Relaxed surfaces of Ag4HgGe2S7 (Cc)

Miller indices refer to the conventional cell with roughly a = 17.8 Å, b = 6.9 Å, c = 10.7 Å, beta = 93.1°. A slab's termination, or an adsorbate's site, needn't be the most stable one. Unless it was free, the lattice is the bulk crystal's, which may come from another functional.

A (11-1) slab (16 Ag, 8 Ge, 4 Hg and 28 S atoms), relaxed in r2SCAN with the first 22 atoms held:
56
Lattice="9.4475 0 0 -2.9477 12.2408 0 0 0 24.7768" pbc="T T F"
Ge 5.022 4.902 10.482
Hg -0.614 5.307 10.629
S 3.338 3.293 10.741
S 6.909 3.713 10.743
Ag 4.279 0.978 11.301
S -0.114 11.118 11.493
S 5.042 10.346 11.621
Hg -2.508 11.975 11.567
Ag 6.491 8.177 11.653
Ag 2.493 7.505 11.998
S 4.761 6.371 12.085
S 0.823 5.697 12.692
Ag 1.998 3.378 12.983
Ag 7.263 2.971 13.219
S 0.185 1.646 13.302
S 5.623 1.049 13.452
Ag 0.138 10.002 13.846
Ag 3.864 11.157 13.912
S -1.605 8.179 14.008
S 2.457 9.064 14.017
Ag 5.185 5.237 14.255
Ge -0.487 6.295 14.392
S 3.212 2.684 7.118
S -0.234 10.357 7.713
Ag 3.484 0.396 7.753
S 5.125 10.098 7.922
Ag -2.376 11.615 8.304
S 4.957 5.741 8.486
S 0.834 5.02 8.573
Ag 6.016 7.955 8.748
Ge 2.009 3.153 8.799
Ag 2.67 6.648 8.902
S 5.738 0.216 9.335
Ag 7.629 1.704 9.301
S 0.574 1.549 9.552
Ge 3.881 10.584 9.632
Ge 0.097 9.672 9.735
S 2.27 8.899 9.917
S -1.165 7.858 9.974
S 3.483 3.594 15
Ge 4.314 1.6 15.108
S 7.54 4.734 15.072
S -0.309 12.223 15.169
Ge 0.455 0.677 15.251
Hg 5.966 7.829 15.397
S 5.829 11.08 15.66
Ge 2.441 8.094 16.012
Ag 1.379 4.218 16.145
S 0.702 6.6 16.311
S 4.196 6.815 16.537
Ag 0.611 10.742 16.748
Hg 7.425 2.143 16.836
Ag 3.6 11.319 16.779
S 0.346 2.114 16.991
S 5.222 1.37 17.179
S 2.252 9.417 17.784

A (010) slab (32 Ag, 16 Ge, 8 Hg and 56 S atoms), relaxed in r2SCAN with the first 56 atoms held:
112
Lattice="10.585 0 0 0.8702 17.6004 0 0 0 29.2453" pbc="T T F"
Ag 1.617 1.113 11.426
S 6.41 7.625 11.478
Ag 4.848 3.757 11.647
Ge 3.731 11.22 11.698
Ag 6.564 13.662 11.75
S 5.004 15.648 11.652
S 7.351 0.854 11.759
S 10.425 2.863 11.818
Ge 8.002 6.119 11.756
S 2.301 13.075 11.758
Hg 9.552 16.337 11.796
S 3.021 5.52 11.958
S 9.458 10.674 12.063
Ag 0.559 8.782 12.186
Ag 5.852 8.782 13.651
S 4.165 10.674 13.774
S 8.313 5.52 13.879
S 5.132 2.863 14.018
Hg 4.26 16.337 14.04
S 2.058 0.854 14.078
Ge 2.71 6.119 14.081
Ge 9.023 11.22 14.138
S 7.593 13.075 14.079
Ag 1.271 13.662 14.086
Ag 10.14 3.757 14.19
S 10.296 15.648 14.184
Ag 6.909 1.113 14.41
S 1.118 7.625 14.358
Ag 2.052 9.913 14.835
S 6.845 16.425 14.887
Ge 3.295 2.42 15.107
S 4.569 6.848 15.061
Ag 5.283 12.557 15.056
S 1.866 4.275 15.167
Ag 6.129 4.862 15.159
Hg 9.117 7.536 15.205
S 7.786 9.654 15.168
S 10.86 11.663 15.227
Ge 8.438 14.919 15.165
S 3.456 14.32 15.367
S 9.023 1.874 15.472
Ag 0.994 17.582 15.595
Ag 6.287 17.582 17.06
S 3.73 1.874 17.183
S 8.749 14.32 17.288
Hg 3.824 7.536 17.449
S 5.567 11.663 17.427
Ge 8.588 2.42 17.547
S 7.158 4.275 17.488
Ag 0.836 4.862 17.495
S 2.493 9.654 17.487
Ge 3.145 14.919 17.49
S 9.861 6.848 17.593
Ag 10.575 12.557 17.599
Ag 7.344 9.913 17.819
S 1.553 16.425 17.767
S 4.712 3.148 6.964
S 7.563 13.351 7.001
S 10.104 15.896 6.999
S 2.115 0.468 7.34
Ag 1.376 14.76 7.824
Ag 6.675 2.107 7.917
Hg 4.742 16.29 7.908
S 7.073 16.897 8.015
Ge 8.395 15.016 8.063
Ge 3.491 1.935 8.155
S 8.994 2.055 8.632
Ag 5.889 12.851 8.588
S 3.532 14.19 8.631
Ag 11.258 17.549 8.65
Ag 5.424 0.041 10.321
S 3.67 1.942 10.321
S 8.708 14.441 10.316
S 2.5 9.687 10.624
S 5.601 11.607 10.633
Ge 8.557 2.489 10.714
S 7.133 4.311 10.677
S 9.71 7.015 10.747
Ge 3.123 14.933 10.717
S 1.552 16.458 10.898
Ag 10.433 12.839 11.115
Hg 3.856 7.794 11.28
Ag 7.27 9.919 11.324
Ag 0.569 5.164 11.372
Ag 1.542 1.119 17.922
Ag 6.297 13.964 17.873
Hg 9.584 16.595 17.966
Ag 4.706 4.039 18.13
S 6.41 7.658 18.347
Ge 7.98 6.132 18.528
Ge 3.7 11.289 18.531
S 4.853 15.816 18.499
S 7.357 0.887 18.621
S 10.458 2.807 18.613
S 2.275 13.111 18.569
S 2.98 5.641 18.93
Ag 0.567 8.841 18.924
S 9.398 10.742 18.924
S 8.39 5.389 20.614
Ag 5.53 8.749 20.595
S 4.136 10.855 20.613
Ag 10.746 4.051 20.657
Ge 9.218 10.735 21.091
Ge 2.667 6.216 21.182
S 1.346 8.097 21.23
Hg 9.599 7.49 21.337
Ag 1.818 10.908 21.328
Ag 6.233 5.96 21.421
S 7.843 9.268 21.905
S 1.835 4.551 22.244
S 4.376 7.096 22.246
S 10.44 11.948 22.281

A (11-1) slab (32 Ag, 16 Ge, 8 Hg and 56 S atoms), relaxed in r2SCAN with the first 40 atoms held:
112
Lattice="12.5907 0 0 4.4236 18.3698 0 0 0 25.3836" pbc="T T F"
S 4.204 1.599 10.743
S 4.632 5.169 10.741
S 6.416 10.784 10.743
S 6.844 14.353 10.741
Ag 2.161 4.796 11.301
Ag 4.372 13.981 11.301
S 13.047 6.693 11.493
S 15.259 15.878 11.493
S 11.09 1.861 11.621
Hg 14.441 8.82 11.567
S 13.302 11.046 11.621
Hg 16.653 18.005 11.567
Ag 8.642 0.96 11.653
Ag 10.854 10.145 11.653
Ag 8.925 5.004 11.998
Ag 11.137 14.189 11.998
S 7.291 3.064 12.085
S 9.503 12.249 12.085
S 7.558 7.051 12.692
S 9.769 16.236 12.692
Ag 5.028 6.451 12.983
Ag 7.239 15.636 12.983
Ag 3.4 1.428 13.219
Ag 5.611 10.613 13.219
S 3.769 8.619 13.302
S 5.981 17.804 13.302
S 1.915 3.473 13.452
S 4.127 12.658 13.452
Ag 11.904 6.71 13.846
Ag 14.115 15.894 13.846
Ag 12.154 2.816 13.912
Ag 14.366 12.001 13.912
S 10.448 4.674 14.017
S 10.539 8.83 14.008
S 12.66 13.859 14.017
S 12.751 18.015 14.008
Ag 6.089 2.918 14.255
Ag 8.301 12.103 14.255
Ge 8.446 8.184 14.392
Ge 10.658 17.369 14.392
S 4.027 5.356 7.125
S 12.367 6.865 7.715
Ag 1.751 5.478 7.837
S 15.007 16.338 7.832
S 10.8 1.903 7.906
S 13.009 11.076 7.908
Ag 13.881 8.795 8.203
Ag 4.235 14.706 8.286
S 6.638 3.034 8.442
S 8.907 16.245 8.403
S 6.828 7.199 8.497
S 8.774 12.28 8.454
Ag 16.56 18.308 8.5
Ge 6.761 15.447 8.615
Ag 10.705 10.781 8.741
Ag 8.52 1.443 8.76
Ge 4.758 6.463 8.809
Ag 8.023 5.06 8.884
Ag 10.307 14.236 8.926
S 1.069 3.534 9.331
Ag 2.026 1.335 9.439
S 3.425 8.193 9.414
Ag 4.347 10.394 9.384
S 3.334 12.59 9.387
Ge 13.784 12.14 9.646
Ge 11.532 2.967 9.672
Ge 13.905 16.106 9.712
S 5.918 17.386 9.661
Ge 11.592 6.839 9.753
S 12.612 14.151 9.845
S 10.301 4.928 9.906
S 10.148 8.515 9.9
S 12.332 17.644 9.889
Ge 5.806 3.17 10.443
Hg 7.507 8.517 10.541
Ge 7.97 12.387 10.475
Hg 9.539 17.526 10.453
S 4.847 4.957 14.993
S 7.039 14.122 14.963
S 5.045 0.796 15.051
S 7.262 9.921 15.06
Ge 4.886 13.857 15.132
Ge 2.721 4.584 15.159
S 14.124 6.594 15.228
Ge 2.728 8.566 15.258
Ge 4.937 17.633 15.257
S 11.626 0.878 15.417
Hg 10.669 10.753 15.39
S 16.225 15.762 15.363
S 13.829 10.123 15.647
Ge 9.407 4.803 15.974
Ge 11.742 14.15 16
Ag 5.963 6.844 16.153
Ag 8.123 15.953 16.221
S 7.748 3.355 16.26
S 8.434 6.89 16.266
S 10.585 16.129 16.301
Hg 2.901 1.311 16.501
S 10.118 12.698 16.549
Ag 12.435 5.915 16.745
Ag 14.612 12.279 16.737
Ag 12.317 2.859 16.807
Hg 4.707 10.659 16.863
S 4.169 8.353 16.976
S 6.324 17.492 17.003
Hg 8.981 1.519 17.137
S 2.254 3.578 17.107
S 4.516 12.973 17.193
Ag 14.178 16.292 17.364
S 13.197 14.103 17.636
S 10.731 4.625 17.747
S 10.27 0.004 18.318

A (11-1) slab (32 Ag, 16 Ge, 8 Hg and 56 S atoms), relaxed in r2SCAN with the first 40 atoms held:
112
Lattice="12.5907 0 0 4.4236 18.3698 0 0 0 25.3836" pbc="T T F"
S 4.204 1.599 10.743
S 4.632 5.169 10.741
S 6.416 10.784 10.743
S 6.844 14.353 10.741
Ag 2.161 4.796 11.301
Ag 4.372 13.981 11.301
S 13.047 6.693 11.493
S 15.259 15.878 11.493
S 11.09 1.861 11.621
Hg 14.441 8.82 11.567
S 13.302 11.046 11.621
Hg 16.653 18.005 11.567
Ag 8.642 0.96 11.653
Ag 10.854 10.145 11.653
Ag 8.925 5.004 11.998
Ag 11.137 14.189 11.998
S 7.291 3.064 12.085
S 9.503 12.249 12.085
S 7.558 7.051 12.692
S 9.769 16.236 12.692
Ag 5.028 6.451 12.983
Ag 7.239 15.636 12.983
Ag 3.4 1.428 13.219
Ag 5.611 10.613 13.219
S 3.769 8.619 13.302
S 5.981 17.804 13.302
S 1.915 3.473 13.452
S 4.127 12.658 13.452
Ag 11.904 6.71 13.846
Ag 14.115 15.894 13.846
Ag 12.154 2.816 13.912
Ag 14.366 12.001 13.912
S 10.448 4.674 14.017
S 10.539 8.83 14.008
S 12.66 13.859 14.017
S 12.751 18.015 14.008
Ag 6.089 2.918 14.255
Ag 8.301 12.103 14.255
Ge 8.446 8.184 14.392
Ge 10.658 17.369 14.392
S 4.025 5.357 7.122
S 12.372 6.885 7.714
Ag 1.747 5.479 7.833
S 14.982 16.315 7.821
S 10.793 1.904 7.906
S 13.007 11.072 7.912
Ag 13.904 8.8 8.214
Ag 4.242 14.72 8.282
S 6.634 3.032 8.443
S 8.908 16.244 8.404
S 6.831 7.193 8.497
S 8.777 12.275 8.455
Ag 16.537 18.291 8.489
Ge 6.756 15.465 8.622
Ag 10.703 10.768 8.74
Ag 8.514 1.439 8.76
Ge 4.76 6.458 8.806
Ag 8.026 5.052 8.883
Ag 10.302 14.238 8.926
S 1.061 3.538 9.342
Ag 2.04 1.345 9.403
S 3.439 8.195 9.421
Ag 4.342 10.404 9.389
S 3.329 12.597 9.381
Ge 13.78 12.142 9.649
Ge 11.53 2.963 9.67
Ge 13.902 16.101 9.711
S 5.914 17.4 9.66
Ge 11.595 6.84 9.751
S 10.303 4.931 9.905
S 10.145 8.515 9.903
S 12.606 14.148 9.851
S 12.33 17.643 9.893
Ge 5.804 3.166 10.446
Hg 7.503 8.513 10.54
Ge 7.971 12.388 10.475
Hg 9.533 17.538 10.451
S 4.849 4.957 14.992
S 7.038 14.122 14.962
S 5.043 0.794 15.051
S 7.262 9.922 15.059
Ge 4.883 13.864 15.131
Ge 2.722 4.584 15.157
S 14.126 6.596 15.225
Ge 2.729 8.567 15.259
Ge 4.929 17.633 15.253
S 11.615 0.873 15.412
Hg 10.67 10.753 15.39
S 16.221 15.761 15.369
S 13.831 10.127 15.648
Ge 9.408 4.8 15.974
Ge 11.741 14.151 16.001
Ag 5.963 6.842 16.154
Ag 8.124 15.956 16.215
S 7.755 3.348 16.261
S 8.433 6.889 16.264
S 10.587 16.131 16.302
Hg 2.885 1.312 16.505
S 10.114 12.7 16.543
Ag 12.439 5.913 16.744
Ag 14.62 12.286 16.737
Ag 12.31 2.85 16.805
Hg 4.714 10.659 16.86
S 4.171 8.353 16.976
S 6.322 17.49 16.997
S 2.253 3.582 17.107
Hg 8.988 1.53 17.179
S 4.519 12.973 17.19
Ag 14.116 16.312 17.469
S 13.191 14.098 17.641
S 10.734 4.626 17.747
S 10.258 0.021 18.387

A (001) slab (8 Ag, 4 Ge, 2 Hg and 14 S atoms), relaxed in r2SCAN with the first 12 atoms held:
28
Lattice="6.818 0 0 -3.409 8.811 0 0 0 25.4423" pbc="T T F"
Hg 4.531 1.095 10.523
S -2.553 6.755 10.708
S 2.143 1.746 11.3
Ag -1.272 4.819 11.731
S 1.1 5.698 12.06
Ag -2.676 8.562 12.486
Ag 2.241 3.652 12.956
S 5.378 0.879 13.101
Ag 1.492 7.358 13.921
S 4.57 4.188 14.014
S -1.16 7.595 14.375
Ge 5.655 2.305 14.766
S 1.495 1.358 7.689
Ag 6.296 0.147 8.073
S 2.309 4.441 8.75
Ag -1.42 8.081 8.995
S 1.104 7.76 9.093
Ge 1.161 2.649 9.472
S -0.977 3.15 9.809
Ge 2.204 6.107 10.22
S 0.949 2.917 15.201
Hg 2.399 0.932 15.527
Ge -2.26 6.048 15.594
S 2.596 6.81 16.096
Ag 0.939 5.087 16.395
S 4.679 1.409 16.591
S -1.176 5.772 17.506
Ag 4.87 3.552 17.552

A (110) slab (16 Ag, 8 Ge, 4 Hg and 28 S atoms), relaxed in r2SCAN with the first 20 atoms held:
56
Lattice="9.4475 0 0 -0.4875 10.5737 0 0 0 26.8115" pbc="T T F"
Ag 4.953 4.646 11.186
Ag 8.951 5.399 11.24
S 5.467 10.252 11.67
Ag 7.645 1.535 11.936
S 0.544 0.708 12.318
S 7.502 7.269 12.34
Ge 1.974 2.368 12.603
S 2.346 7.995 12.631
Hg -0.048 8.689 13.139
S 0.855 4.177 13.254
Ag 3.792 9.89 13.558
S 4.918 4.929 13.721
Ag 2.598 5.819 14.062
S 3.338 1.586 14.282
S 6.909 1.943 14.502
Ag 6.324 6.772 14.718
Ge 5.022 3.095 14.896
Hg 8.833 3.365 15.232
S 5.135 8.833 15.433
S -0.302 9.422 15.615
S 7.311 4.93 7.065
S 5.55 1.897 7.738
S 9.141 1.936 7.887
Ag 6.326 10.496 8.153
Ge 7.261 3.143 8.384
Ag 5.678 5.997 8.398
Ag 8.73 6.38 8.49
S 7.62 8.718 9.063
S 2.174 9.56 9.134
Hg 1.386 2.702 9.307
Ag 4.523 0.597 9.739
S 1.415 5.982 9.655
Ag -0.121 10.413 9.895
S 4.623 7.008 10.265
Ge 2.399 7.809 10.377
S 7.233 3.623 10.573
S 3.251 2.767 10.81
Ge 6.335 8.44 10.846
S 8.285 5.934 16.028
Ag 2.065 0.432 16.289
Ag 6.852 10.514 16.274
S 2.238 6.87 16.397
Ge 0.113 7.59 16.801
S 4.72 3.43 17.057
Ag 2.435 4.505 17.068
S 0.817 2.612 17.231
Ge 3.878 8.351 17.187
Ag 6.59 4.933 17.768
Ag 5.153 1.094 17.935
S 2.884 10.005 18.181
Ge 8.503 2.625 18.594
S 7.513 0.733 18.686
S 4.823 6.99 18.719
Hg 7.043 7.738 18.834
S -0.094 8.102 18.934
S 8.08 4.304 19.754
